Relaxed point defects in CuSiGaSe4 (I-4)

Each is one defect in a periodic cell, named by the atoms that it adds and removes. Nearby atoms may have rearranged, and its site needn't be the most stable one. Unless it was free, the lattice is the bulk crystal's, which may come from another functional.

One Se vacancy (Cu8Ga8Se31Si8, charge +2), loosely relaxed in r2SCAN+rVV10:
55
Lattice="-10.8451 0 0 0 -10.8451 0 -5.4226 -5.4226 10.6243" pbc="T T T"
Cu -5.438 -5.402 0.011
Cu -5.455 -0.025 0.008
Si -8.134 -2.687 0.051
Cu -10.866 -5.566 0.17
Se -1.464 -9.441 1.296
Se -3.927 -6.775 1.295
Se -3.889 -1.293 1.321
Se -6.927 -9.563 1.397
Se -9.117 -6.723 1.419
Se -6.872 -4.057 1.399
Se -1.559 -4.13 1.363
Se -9.355 -1.28 1.398
Ga -11.281 -7.416 2.002
Ga -5.388 -8.16 2.637
Ga -10.82 -2.776 2.584
Ga -5.379 -2.641 2.684
Se -12.223 -11.945 3.701
Se -6.853 -12.019 3.933
Se -4.016 -9.671 3.936
Se -6.687 -6.519 3.884
Se -9.442 -4.265 3.882
Se -12.318 -6.66 4.006
Se -3.916 -4.024 4.061
Cu -8.044 -2.825 5.219
Si -5.422 -10.864 5.298
Si -10.829 -5.45 5.258
Si -5.311 -5.356 5.319
Cu -13.297 -13.297 5.409
Cu -13.568 -8.264 5.373
Cu -7.726 -7.778 5.556
Si -11.456 -11.564 5.771
Se -9.529 -12.351 6.592
Se -9.644 -6.904 6.599
Se -4.201 -12.232 6.704
Se -12.081 -9.603 6.716
Se -6.622 -9.495 6.687
Se -4.166 -6.821 6.662
Se -11.989 -4.068 6.686
Se -6.617 -4.06 6.686
Ga -8.149 -5.485 7.926
Ga -8.202 -10.818 7.971
Ga -13.554 -5.434 7.983
Ga -13.665 -10.826 8.129
Se -14.959 -14.754 9.233
Se -9.597 -14.835 9.184
Se -6.782 -12.353 9.222
Se -9.59 -9.317 9.224
Se -12.173 -6.962 9.249
Se -12.15 -12.344 9.26
Se -6.726 -6.927 9.255
Se -15.043 -9.342 9.402
Si -8.217 -13.611 10.513
Cu -16.258 -16.259 10.614
Si -13.508 -13.62 10.592
Si -8.148 -8.138 10.58

One Se vacancy (Cu8Ga8Se31Si8, charge -2), relaxed in r2SCAN+rVV10:
55
Lattice="-10.8451 0 0 0 -10.8451 0 -5.4226 -5.4226 10.6243" pbc="T T T"
Cu -5.449 -10.832 0.02
Cu -0.056 -10.81 0.034
Si -2.636 -8.21 0.071
Se -6.976 -9.502 1.344
Se -3.944 -6.768 1.327
Se -9.321 -6.687 1.284
Se -6.933 -4.09 1.334
Se -1.505 -4.109 1.342
Se -9.387 -1.317 1.364
Se -3.931 -1.316 1.356
Se -1.413 -9.461 1.467
Ga -5.433 -8.156 2.617
Ga -5.456 -2.694 2.642
Ga -10.909 -2.696 2.687
Ga -10.294 -8.423 3.121
Se -6.881 -12.053 3.936
Se -12.198 -6.648 3.879
Se -6.838 -6.612 3.876
Se -4.053 -4.189 3.944
Se -12.172 -12.031 4.001
Se -4.051 -9.62 3.959
Se -9.487 -4.203 3.955
Si -10.47 -10.757 5.188
Cu -2.716 -13.516 5.305
Si -5.465 -10.843 5.279
Cu -13.498 -8.099 5.309
Cu -8.125 -7.99 5.334
Si -10.949 -5.418 5.257
Si -5.437 -5.432 5.288
Cu -8.187 -13.547 5.359
Se -12.012 -9.502 6.583
Se -6.789 -9.507 6.591
Se -9.701 -6.814 6.643
Se -4.222 -6.83 6.642
Se -4.247 -12.203 6.664
Se -6.66 -4.063 6.653
Se -12.094 -4.023 6.683
Se -9.692 -12.37 6.795
Ga -13.504 -10.798 7.894
Ga -8.19 -10.974 7.981
Ga -13.598 -5.412 7.962
Ga -8.175 -5.45 7.958
Se -12.155 -12.357 9.189
Se -9.537 -9.352 9.236
Se -14.95 -9.304 9.205
Se -14.975 -14.761 9.253
Se -9.511 -14.784 9.289
Se -6.723 -12.356 9.298
Se -12.181 -6.903 9.259
Se -6.755 -6.921 9.259
Si -13.588 -13.471 10.599
Cu -10.869 -10.863 10.598
Cu -16.251 -10.804 10.596
Si -13.587 -8.113 10.608
Si -8.15 -8.144 10.613

One Se vacancy (Cu8Ga8Se31Si8, charge +1, atomic moments summing to 0.6 μB), loosely relaxed in r2SCAN+rVV10:
55
Lattice="-10.8451 0 0 0 -10.8451 0 -5.4226 -5.4226 10.6243" pbc="T T T"
Cu -10.823 -10.831 0
Si -8.143 -2.689 0.053
Cu -10.869 -5.561 0.188
Se -1.473 -9.441 1.292
Se -3.925 -6.777 1.293
Se -3.892 -1.291 1.32
Se -6.919 -9.563 1.376
Se -9.115 -6.734 1.416
Se -6.866 -4.058 1.385
Se -1.541 -4.111 1.381
Se -9.348 -1.287 1.405
Ga -11.304 -7.398 1.979
Ga -5.385 -8.17 2.633
Ga -10.843 -2.731 2.648
Ga -5.384 -2.642 2.677
Se -12.168 -11.904 3.73
Se -6.848 -12.017 3.925
Se -4.012 -9.677 3.931
Se -6.712 -6.549 3.871
Se -9.439 -4.265 3.885
Se -12.306 -6.673 4.012
Se -3.947 -4.058 4.031
Cu -8.046 -2.816 5.218
Si -5.423 -10.86 5.3
Si -10.82 -5.461 5.259
Si -5.332 -5.371 5.297
Cu -13.349 -13.313 5.392
Cu -13.566 -8.268 5.372
Cu -7.725 -7.787 5.566
Si -11.593 -11.709 5.956
Se -9.46 -12.285 6.574
Se -9.632 -6.906 6.612
Se -4.178 -6.825 6.647
Se -4.226 -12.221 6.709
Se -12.057 -9.57 6.715
Se -6.587 -9.471 6.699
Se -12.013 -4.096 6.658
Se -6.615 -4.063 6.671
Ga -8.179 -10.817 7.949
Ga -8.144 -5.477 7.924
Ga -13.551 -5.453 7.968
Ga -13.652 -10.769 8.079
Se -14.948 -14.761 9.224
Se -9.599 -14.832 9.174
Se -12.164 -12.324 9.241
Se -6.765 -12.343 9.241
Se -9.56 -9.318 9.228
Se -12.179 -6.974 9.247
Se -6.724 -6.913 9.265
Se -15.051 -9.346 9.412
Si -8.214 -13.61 10.505
Si -13.5 -13.611 10.576
Cu -10.851 -10.83 10.62
Si -8.138 -8.136 10.593
Cu -10.87 -5.456 10.615

One Ga vacancy (Cu8Ga7Se32Si8, charge -3), relaxed in r2SCAN+rVV10:
55
Lattice="-10.8451 0 0 0 -10.8451 0 -5.4226 -5.4226 10.6243" pbc="T T T"
Cu -0.07 -10.773 0.047
Si -8.176 -8.026 0.044
Cu -10.77 -5.482 0.049
Si -2.694 -2.715 0.002
Si -2.662 -8.244 0.059
Se -6.902 -9.499 1.32
Se -3.935 -6.765 1.326
Se -1.469 -4.114 1.347
Se -9.374 -1.315 1.339
Se -1.447 -9.417 1.433
Se -9.385 -6.853 1.417
Se -6.93 -4.109 1.361
Se -3.915 -1.319 1.36
Ga -5.427 -8.128 2.634
Ga -10.852 -2.709 2.682
Ga -5.43 -2.71 2.66
Se -6.838 -12.035 3.931
Se -9.572 -9.566 3.885
Se -12.135 -6.678 3.885
Se -4.022 -4.219 3.943
Se -12.233 -12.063 3.97
Se -4.025 -9.604 3.966
Se -6.835 -6.65 3.957
Se -9.475 -4.193 3.982
Si -10.747 -10.794 5.243
Cu -8.151 -13.53 5.334
Si -5.43 -10.826 5.299
Cu -8.208 -8.206 5.29
Cu -13.493 -8.054 5.289
Si -10.955 -5.464 5.251
Si -5.425 -5.437 5.299
Cu -13.539 -2.729 5.34
Se -12.056 -9.464 6.64
Se -9.631 -6.786 6.643
Se -9.652 -12.236 6.702
Se -4.212 -12.223 6.659
Se -6.66 -9.465 6.67
Se -4.2 -6.806 6.673
Se -12.043 -4.026 6.711
Se -6.633 -4.037 6.656
Ga -8.133 -10.888 7.987
Ga -13.521 -10.835 7.952
Ga -13.569 -5.386 7.982
Ga -8.172 -5.419 7.959
Se -9.54 -14.74 9.219
Se -12.151 -12.356 9.216
Se -14.953 -9.356 9.247
Se -14.943 -14.756 9.275
Se -6.753 -12.345 9.296
Se -9.527 -9.341 9.265
Se -12.172 -6.92 9.27
Se -6.746 -6.905 9.261
Cu -10.819 -16.248 10.616
Cu -10.865 -10.864 10.617
Si -13.576 -8.135 10.623

One Ga vacancy (Cu8Ga7Se32Si8, charge -2, atomic moments summing to 0.7 μB), loosely relaxed in r2SCAN+rVV10:
55
Lattice="-10.8451 0 0 0 -10.8451 0 -5.4226 -5.4226 10.6243" pbc="T T T"
Cu -0.078 -10.787 0.033
Si -2.647 -8.203 0.047
Si -8.185 -8.066 0.029
Cu -10.759 -5.471 0.034
Cu -5.419 -5.436 0.001
Si -8.151 -2.708 0.002
Si -2.694 -2.715 0.009
Se -6.917 -9.504 1.334
Se -3.917 -6.763 1.342
Se -9.37 -1.317 1.349
Se -1.333 -9.355 1.421
Se -9.503 -6.922 1.399
Se -6.925 -4.113 1.355
Se -1.47 -4.11 1.356
Se -3.92 -1.312 1.36
Ga -5.425 -8.132 2.642
Ga -10.849 -2.709 2.694
Ga -5.432 -2.71 2.673
Se -6.843 -12.032 3.931
Se -9.589 -9.552 3.889
Se -12.129 -6.694 3.895
Se -6.841 -6.654 3.95
Se -4.021 -4.223 3.941
Se -12.236 -12.059 3.969
Se -4.018 -9.604 3.964
Se -9.465 -4.204 3.973
Cu -8.16 -13.53 5.332
Si -10.76 -10.794 5.254
Si -5.425 -10.834 5.295
Cu -8.205 -8.214 5.287
Cu -13.502 -8.039 5.299
Si -10.936 -5.468 5.26
Si -5.435 -5.431 5.293
Cu -13.538 -2.731 5.337
Se -12.065 -9.464 6.649
Se -9.659 -12.238 6.705
Se -4.21 -12.231 6.659
Se -6.654 -9.465 6.662
Se -9.624 -6.792 6.654
Se -4.215 -6.807 6.671
Se -12.034 -4.026 6.704
Se -6.636 -4.027 6.654
Ga -8.145 -10.87 7.97
Ga -13.533 -10.837 7.953
Ga -13.556 -5.401 7.96
Ga -8.161 -5.417 7.956
Se -14.96 -9.347 9.248
Se -14.948 -14.773 9.254
Se -9.52 -14.749 9.254
Se -12.167 -12.345 9.25
Se -6.745 -12.324 9.273
Se -9.526 -9.331 9.262
Se -12.17 -6.925 9.266
Se -6.743 -6.908 9.264
Cu -10.836 -16.253 10.621

One Si vacancy (Cu8Ga8Se32Si7, charge -4), relaxed in r2SCAN+rVV10:
55
Lattice="-10.8451 0 0 0 -10.8451 0 -5.4226 -5.4226 10.6243" pbc="T T T"
Cu -5.408 -10.838 0.008
Si -2.657 -8.151 0.03
Si -8.18 -2.692 0.022
Cu -10.842 -10.844 0.054
Se -6.927 -9.511 1.329
Se -9.324 -6.716 1.312
Se -6.891 -4.076 1.348
Se -1.528 -4.142 1.313
Se -3.904 -1.332 1.334
Se -1.453 -9.494 1.428
Se -3.947 -6.767 1.351
Se -9.39 -1.366 1.418
Ga -5.438 -8.162 2.677
Ga -5.412 -2.676 2.679
Ga -10.644 -8.191 2.785
Ga -11.047 -2.675 2.772
Se -6.838 -12.053 3.945
Se -12.22 -6.636 3.929
Se -9.479 -4.218 3.93
Se -4.022 -9.631 3.955
Se -6.82 -6.628 3.954
Se -4.027 -4.198 3.97
Se -12.171 -12.029 4.05
Se -9.487 -9.653 4.067
Cu -2.7 -13.489 5.263
Si -5.428 -10.845 5.319
Cu -8.137 -8.174 5.277
Si -10.849 -5.426 5.295
Si -5.423 -5.42 5.31
Cu -8.219 -13.539 5.39
Cu -13.478 -8.16 5.388
Se -9.694 -12.133 6.534
Se -12.01 -9.55 6.563
Se -4.193 -6.818 6.646
Se -6.654 -4.026 6.643
Se -4.22 -12.211 6.69
Se -6.625 -9.479 6.691
Se -9.623 -6.812 6.673
Se -12.07 -4.032 6.662
Ga -8.205 -11.03 7.841
Ga -13.507 -10.659 7.847
Ga -13.533 -5.443 7.953
Ga -8.166 -5.397 7.957
Se -12.196 -12.308 9.195
Se -9.516 -9.373 9.192
Se -14.94 -14.793 9.258
Se -9.521 -14.735 9.277
Se -6.718 -12.358 9.29
Se -14.987 -9.311 9.286
Se -12.169 -6.927 9.288
Se -6.766 -6.889 9.27
Si -13.539 -13.512 10.583
Cu -10.847 -10.851 10.59
Cu -16.264 -10.843 10.622
Si -8.16 -8.182 10.584

One Si vacancy (Cu8Ga8Se32Si7, charge -3, atomic moments summing to 0.7 μB), relaxed in r2SCAN+rVV10:
55
Lattice="-10.8451 0 0 0 -10.8451 0 -5.4226 -5.4226 10.6243" pbc="T T T"
Cu -5.42 -10.842 0.005
Si -2.665 -8.145 0.027
Cu -10.831 -5.424 0
Si -8.172 -2.704 0.019
Cu -10.841 -10.843 0.052
Se -6.939 -9.52 1.339
Se -9.339 -6.745 1.334
Se -1.5 -4.127 1.324
Se -3.913 -1.335 1.326
Se -1.465 -9.505 1.421
Se -3.947 -6.763 1.354
Se -6.897 -4.09 1.351
Se -9.384 -1.364 1.407
Ga -5.441 -8.157 2.67
Ga -5.408 -2.692 2.665
Ga -10.698 -8.199 2.792
Ga -11.018 -2.661 2.785
Se -6.82 -12.064 3.95
Se -4.023 -9.631 3.945
Se -12.224 -6.632 3.937
Se -6.835 -6.632 3.95
Se -9.471 -4.209 3.938
Se -12.206 -12.02 4.039
Se -4.031 -4.214 3.961
Se -9.485 -9.676 4.088
Cu -2.703 -13.504 5.251
Si -5.422 -10.842 5.315
Cu -8.159 -8.17 5.277
Si -10.845 -5.417 5.299
Si -5.433 -5.423 5.306
Cu -8.208 -13.53 5.404
Cu -13.511 -8.157 5.382
Se -9.683 -12.092 6.497
Se -12.006 -9.467 6.579
Se -4.209 -12.214 6.682
Se -6.619 -9.471 6.685
Se -9.623 -6.801 6.681
Se -4.206 -6.812 6.654
Se -12.068 -4.027 6.66
Se -6.647 -4.027 6.651
Ga -8.19 -11.001 7.845
Ga -13.489 -10.704 7.831
Ga -13.538 -5.434 7.953
Ga -8.152 -5.399 7.971
Se -12.184 -12.317 9.206
Se -9.504 -9.374 9.203
Se -14.95 -14.789 9.251
Se -9.525 -14.739 9.276
Se -6.722 -12.352 9.287
Se -14.957 -9.342 9.271
Se -12.171 -6.934 9.277
Se -6.752 -6.898 9.269
Si -13.551 -13.523 10.585
Cu -10.843 -10.847 10.593
Si -8.144 -8.18 10.592

One interstitial Se atom (Cu8Ga8Se33Si8, charge -2), loosely relaxed in r2SCAN+rVV10:
57
Lattice="-10.8451 0 0 0 -10.8451 0 -5.4226 -5.4226 10.6243" pbc="T T T"
Si -8.096 -8.14 0.002
Si -2.677 -8.139 0.009
Cu -10.791 -5.539 0.013
Cu -5.51 -5.439 0.105
Si -2.569 -2.654 0.069
Cu -4.867 -10.61 0.424
Se -5.908 -1.846 0.359
Se -1.408 -4.181 1.344
Se -9.312 -1.389 1.307
Se -6.846 -9.501 1.368
Se -1.445 -9.527 1.357
Se -9.34 -6.82 1.401
Se -3.901 -6.747 1.367
Se -7.255 -4.491 1.489
Se -3.276 -1.221 1.615
Ga -5.695 -2.803 2.497
Ga -10.794 -2.751 2.606
Ga -10.825 -8.183 2.691
Ga -5.418 -8.105 2.688
Se -4.16 -4.147 3.811
Se -6.933 -6.691 3.921
Se -12.141 -12.088 3.951
Se -6.883 -12.043 3.988
Se -9.415 -9.672 3.989
Se -4.053 -9.641 3.977
Se -12.227 -6.64 3.958
Se -9.446 -4.219 4.009
Si -5.543 -5.365 5.158
Cu -2.771 -2.721 5.192
Si -10.779 -10.926 5.349
Si -5.465 -10.876 5.318
Cu -13.548 -8.146 5.3
Si -10.862 -5.418 5.341
Cu -8.163 -13.535 5.373
Cu -8.148 -8.172 5.391
Se -4.271 -6.685 6.466
Se -4.194 -12.268 6.626
Se -12.044 -9.525 6.628
Se -12.092 -3.949 6.595
Se -6.596 -9.452 6.715
Se -9.631 -6.802 6.714
Se -6.642 -4.016 6.653
Se -9.588 -12.236 6.792
Ga -13.721 -5.258 7.798
Ga -13.576 -10.868 7.964
Ga -8.071 -5.455 7.982
Ga -8.118 -10.786 8.074
Se -12.659 -7.153 8.53
Se -12.138 -12.374 9.242
Se -6.624 -6.98 9.17
Se -9.481 -14.776 9.258
Se -14.991 -14.708 9.287
Se -6.711 -12.369 9.266
Se -14.978 -9.478 9.288
Se -9.506 -9.319 9.387
Si -13.406 -8.215 10.588
Cu -16.237 -5.471 10.615

One interstitial Se atom (Cu8Ga8Se33Si8, charge -1, atomic moments summing to 0.7 μB), loosely relaxed in r2SCAN+rVV10:
57
Lattice="-10.8451 0 0 0 -10.8451 0 -5.4226 -5.4226 10.6243" pbc="T T T"
Si -8.091 -8.125 0.023
Si -2.682 -8.135 0.006
Cu -10.829 -5.558 0.04
Cu -10.824 -0.053 0.023
Cu -5.465 -5.444 0.059
Si -2.599 -2.684 0.063
Se -5.901 -1.72 0.153
Cu -4.874 -10.512 0.45
Se -9.307 -1.402 1.321
Se -6.858 -9.466 1.419
Se -1.466 -9.535 1.364
Se -9.343 -6.807 1.419
Se -3.886 -6.733 1.367
Se -7.17 -4.44 1.438
Se -1.43 -4.176 1.364
Se -3.421 -1.268 1.64
Ga -5.613 -2.736 2.422
Ga -10.799 -2.764 2.632
Ga -10.833 -8.189 2.697
Ga -5.395 -8.076 2.708
Se -4.148 -4.149 3.825
Se -12.161 -12.099 3.949
Se -6.858 -12.045 3.929
Se -6.902 -6.654 3.942
Se -9.411 -9.671 3.978
Se -4.032 -9.625 3.985
Se -12.233 -6.642 3.959
Se -9.43 -4.228 4.003
Si -5.511 -5.352 5.193
Cu -2.753 -2.744 5.218
Cu -8.117 -13.535 5.34
Si -10.776 -10.929 5.327
Si -5.451 -10.88 5.295
Cu -13.541 -8.134 5.34
Si -10.849 -5.432 5.332
Cu -8.151 -8.156 5.381
Se -4.264 -6.703 6.527
Se -4.205 -12.281 6.62
Se -12.044 -9.555 6.631
Se -12.065 -3.969 6.619
Se -9.574 -12.249 6.748
Se -6.602 -9.466 6.686
Se -9.64 -6.813 6.722
Se -6.635 -4.015 6.675
Ga -13.707 -5.243 7.826
Ga -13.592 -10.895 7.965
Ga -8.101 -10.816 8.048
Ga -8.087 -5.448 7.986
Se -12.705 -7.244 8.568
Se -9.491 -14.748 9.248
Se -12.138 -12.381 9.24
Se -6.657 -6.967 9.213
Se -14.979 -14.726 9.323
Se -6.703 -12.385 9.264
Se -15.029 -9.513 9.295
Se -9.499 -9.332 9.348
Si -13.497 -8.262 10.595

One interstitial Ga atom (Cu8Ga9Se32Si8, charge +3), loosely relaxed in r2SCAN+rVV10:
57
Lattice="-10.8451 0 0 0 -10.8451 0 -5.4226 -5.4226 10.6243" pbc="T T T"
Cu -0.015 -10.834 -0.001
Se -4.083 -6.812 1.24
Se -1.347 -4.032 1.237
Se -6.927 -9.559 1.338
Se -9.34 -1.29 1.338
Se -1.523 -9.542 1.377
Se -9.293 -6.747 1.368
Se -6.965 -4.1 1.366
Se -3.894 -1.299 1.367
Ga -5.532 -2.599 2.547
Ga -10.731 -8.245 2.552
Ga -2.712 -5.424 2.663
Ga -5.529 -8.236 2.765
Ga -10.747 -2.616 2.758
Se -12.249 -12.008 3.925
Se -4.025 -9.684 3.934
Se -6.849 -6.602 3.93
Se -9.43 -4.246 3.932
Se -6.872 -12.043 3.96
Se -9.405 -9.643 3.979
Se -12.158 -6.803 4.064
Se -4.112 -4.046 4.059
Si -5.437 -10.863 5.324
Si -10.834 -10.84 5.326
Cu -8.118 -8.12 5.343
Cu -8.146 -2.73 5.326
Cu -13.482 -13.452 5.375
Cu -2.783 -8.246 5.377
Si -5.468 -5.51 5.384
Si -10.801 -5.344 5.388
Se -9.636 -12.255 6.677
Se -4.226 -12.246 6.697
Se -12.045 -9.464 6.696
Se -6.619 -9.443 6.678
Se -9.641 -6.817 6.685
Se -4.189 -6.846 6.697
Se -12.069 -4.003 6.698
Se -6.627 -4.035 6.675
Ga -8.133 -10.845 7.932
Ga -13.564 -10.849 7.972
Ga -13.558 -5.422 8.009
Ga -8.137 -5.419 7.976
Se -14.977 -14.755 9.245
Se -9.534 -14.742 9.249
Se -12.155 -12.36 9.233
Se -6.699 -12.329 9.232
Se -14.968 -9.322 9.223
Se -9.579 -9.349 9.209
Se -12.144 -6.928 9.256
Se -6.741 -6.935 9.257
Si -8.045 -13.594 10.546
Si -8.231 -8.094 10.536
Si -13.542 -13.572 10.594
Cu -16.16 -10.91 10.583
Cu -10.942 -10.774 10.575
Si -13.574 -8.122 10.595
Cu -10.828 -5.427 10.623

One interstitial Ga atom (Cu8Ga9Se32Si8, charge +1), relaxed in r2SCAN+rVV10:
57
Lattice="-10.8451 0 0 0 -10.8451 0 -5.4226 -5.4226 10.6243" pbc="T T T"
Cu -5.42 -0.003 0.001
Se -4.105 -7.036 1.207
Se -1.24 -4.004 1.235
Se -6.977 -9.591 1.341
Se -1.458 -9.561 1.368
Se -9.305 -6.757 1.368
Se -6.98 -4.06 1.371
Se -3.897 -1.253 1.375
Se -9.31 -1.25 1.353
Ga -3.773 -4.587 1.686
Ga -10.848 -8.115 2.654
Ga -10.735 -2.63 2.723
Ga -5.497 -2.594 2.66
Ga -5.536 -8.282 2.753
Se -12.23 -12.026 3.942
Se -9.447 -9.618 3.937
Se -12.296 -6.596 3.877
Se -6.813 -6.604 3.923
Se -6.887 -11.987 3.982
Se -4.02 -9.674 3.973
Se -9.421 -4.227 3.955
Se -4.116 -4.011 4.218
Cu -8.151 -13.548 5.338
Si -10.834 -10.815 5.313
Cu -13.54 -8.121 5.284
Cu -8.106 -8.138 5.303
Si -10.867 -5.436 5.273
Si -5.43 -10.845 5.35
Si -5.452 -5.461 5.388
Cu -13.421 -13.441 5.46
Se -9.669 -6.857 6.616
Se -9.647 -12.229 6.681
Se -4.215 -12.223 6.72
Se -12.055 -9.432 6.66
Se -6.627 -9.434 6.696
Se -4.185 -6.846 6.681
Se -12.009 -4.052 6.697
Se -6.682 -4.059 6.695
Ga -8.193 -5.469 7.923
Ga -13.558 -10.81 7.963
Ga -8.134 -10.848 7.951
Ga -13.551 -5.424 7.97
Se -14.976 -14.766 9.22
Se -9.539 -14.792 9.213
Se -12.188 -12.357 9.224
Se -14.962 -9.308 9.222
Se -9.538 -9.316 9.187
Se -12.149 -6.925 9.248
Se -6.759 -6.902 9.235
Se -6.729 -12.349 9.254
Si -8.062 -13.681 10.546
Cu -10.949 -10.778 10.544
Si -13.569 -13.578 10.597
Cu -16.146 -10.921 10.562
Si -13.582 -8.096 10.601
Si -8.146 -8.102 10.603
Cu -5.411 -5.43 10.593

One interstitial Ga atom (Cu8Ga9Se32Si8, charge +2, atomic moments summing to 0.7 μB), relaxed in r2SCAN+rVV10:
57
Lattice="-10.8451 0 0 0 -10.8451 0 -5.4226 -5.4226 10.6243" pbc="T T T"
Cu -5.423 -0.031 0.029
Se -1.188 -3.933 1.142
Se -4.117 -6.91 1.219
Se -9.282 -1.251 1.333
Se -6.965 -9.585 1.351
Se -1.51 -9.557 1.371
Se -9.294 -6.759 1.363
Se -6.952 -4.101 1.369
Se -3.891 -1.329 1.381
Ga -10.753 -8.227 2.574
Ga -2.751 -5.292 2.582
Ga -5.523 -2.623 2.599
Ga -5.534 -8.257 2.748
Ga -10.71 -2.583 2.733
Se -12.237 -12.016 3.933
Se -6.842 -6.609 3.934
Se -9.427 -4.239 3.927
Se -6.878 -12.019 3.957
Se -9.408 -9.656 3.963
Se -4.028 -9.687 3.95
Se -12.161 -6.795 4.041
Se -4.193 -3.992 4.188
Cu -8.155 -13.559 5.319
Si -5.438 -10.865 5.334
Si -10.833 -10.832 5.327
Cu -8.115 -8.133 5.329
Si -10.808 -5.385 5.349
Cu -13.459 -13.439 5.409
Cu -2.784 -8.224 5.374
Si -5.505 -5.476 5.409
Se -9.638 -12.245 6.683
Se -4.224 -12.237 6.717
Se -12.038 -9.453 6.693
Se -6.626 -9.45 6.688
Se -9.654 -6.846 6.664
Se -4.207 -6.835 6.697
Se -12.046 -4.03 6.687
Se -6.687 -4.038 6.703
Ga -13.556 -10.837 7.969
Ga -8.135 -10.85 7.954
Ga -13.554 -5.43 7.992
Ga -8.193 -5.426 7.969
Se -14.969 -14.757 9.228
Se -12.161 -12.359 9.231
Se -6.732 -12.362 9.247
Se -14.951 -9.314 9.217
Se -12.136 -6.934 9.245
Se -6.745 -6.897 9.227
Se -9.574 -14.77 9.262
Se -9.546 -9.351 9.251
Cu -16.132 -10.95 10.534
Si -8.163 -8.083 10.546
Si -13.543 -13.581 10.591
Si -8.094 -13.636 10.557
Cu -10.929 -10.796 10.586
Si -13.557 -8.121 10.597
Cu -5.417 -5.417 10.613

One interstitial Si atom (Cu8Ga8Se32Si9, charge +4), relaxed in r2SCAN+rVV10:
57
Lattice="-10.8451 0 0 0 -10.8451 0 -5.4226 -5.4226 10.6243" pbc="T T T"
Se -6.91 -9.551 1.33
Se -4.042 -6.763 1.283
Se -1.392 -4.083 1.276
Se -9.361 -1.298 1.334
Se -1.534 -9.554 1.371
Se -9.286 -6.744 1.376
Se -6.972 -4.1 1.372
Se -3.885 -1.286 1.358
Ga -10.72 -8.272 2.511
Ga -5.543 -2.571 2.504
Si -2.712 -5.424 2.66
Ga -5.561 -8.246 2.807
Ga -10.724 -2.614 2.796
Se -12.249 -12.003 3.916
Se -4.028 -9.691 3.926
Se -6.862 -6.592 3.94
Se -9.416 -4.257 3.942
Se -6.859 -12.062 3.97
Se -9.414 -9.626 3.985
Se -12.208 -6.759 4.018
Se -4.062 -4.093 4.012
Si -5.43 -10.87 5.33
Si -10.838 -10.835 5.327
Cu -8.14 -2.739 5.337
Cu -13.477 -13.465 5.353
Cu -2.786 -8.234 5.352
Cu -8.125 -8.113 5.354
Si -5.468 -5.555 5.412
Si -10.8 -5.3 5.415
Se -9.641 -12.259 6.67
Se -4.213 -12.265 6.684
Se -12.054 -9.446 6.68
Se -6.614 -9.442 6.673
Se -4.18 -6.868 6.721
Se -9.661 -6.811 6.687
Se -12.076 -3.981 6.722
Se -6.604 -4.039 6.672
Ga -8.135 -10.846 7.913
Ga -13.562 -10.848 7.969
Ga -13.558 -5.42 8.028
Ga -8.135 -5.416 7.977
Se -9.53 -14.717 9.25
Se -12.138 -12.347 9.246
Se -6.681 -12.324 9.208
Se -9.6 -9.356 9.185
Se -14.982 -9.334 9.237
Se -14.976 -14.748 9.252
Se -6.743 -6.954 9.257
Se -12.146 -6.933 9.264
Si -8.004 -13.593 10.522
Si -8.273 -8.092 10.508
Cu -5.445 -16.258 10.614
Si -13.534 -13.564 10.594
Cu -16.178 -10.912 10.602
Cu -10.924 -10.772 10.598
Si -13.583 -8.125 10.597
Cu -10.819 -5.42 10.611

One interstitial Si atom (Cu8Ga8Se32Si9, charge +3, atomic moments summing to 0.6 μB), relaxed in r2SCAN+rVV10:
57
Lattice="-10.8451 0 0 0 -10.8451 0 -5.4226 -5.4226 10.6243" pbc="T T T"
Cu -5.401 -0.032 0.021
Se -4.087 -6.894 1.241
Se -1.225 -3.986 1.19
Se -6.939 -9.58 1.339
Se -9.301 -1.263 1.329
Se -1.519 -9.571 1.363
Se -9.287 -6.754 1.369
Se -6.952 -4.107 1.378
Se -3.879 -1.328 1.384
Ga -10.763 -8.232 2.533
Si -2.776 -5.305 2.575
Ga -5.521 -2.616 2.579
Ga -5.552 -8.266 2.782
Ga -10.694 -2.583 2.762
Se -12.239 -12.014 3.924
Se -4.026 -9.694 3.942
Se -6.847 -6.603 3.938
Se -9.417 -4.245 3.933
Se -6.867 -12.039 3.968
Se -9.431 -9.618 3.97
Se -12.232 -6.721 3.986
Se -4.146 -4.038 4.169
Si -5.435 -10.865 5.338
Si -10.84 -10.826 5.324
Cu -2.786 -8.207 5.344
Cu -8.119 -8.121 5.341
Cu -8.151 -2.722 5.331
Cu -13.461 -13.438 5.4
Si -5.497 -5.522 5.433
Si -10.819 -5.332 5.367
Se -9.644 -12.243 6.675
Se -4.219 -12.241 6.712
Se -12.051 -9.435 6.673
Se -6.623 -9.443 6.684
Se -4.192 -6.856 6.721
Se -9.682 -6.836 6.654
Se -12.057 -4.002 6.712
Se -6.669 -4.049 6.701
Ga -8.133 -10.849 7.937
Ga -13.55 -10.834 7.966
Ga -13.551 -5.429 8.014
Ga -8.189 -5.438 7.967
Se -14.97 -14.751 9.234
Se -12.151 -12.351 9.239
Se -6.71 -12.35 9.229
Se -9.563 -9.362 9.235
Se -14.953 -9.318 9.225
Se -6.747 -6.923 9.235
Se -9.563 -14.756 9.256
Se -12.129 -6.939 9.251
Si -8.054 -13.636 10.531
Cu -16.134 -10.942 10.549
Si -8.197 -8.097 10.536
Si -13.537 -13.578 10.592
Cu -10.917 -10.8 10.605
Si -13.553 -8.125 10.6
Cu -5.424 -5.421 10.605
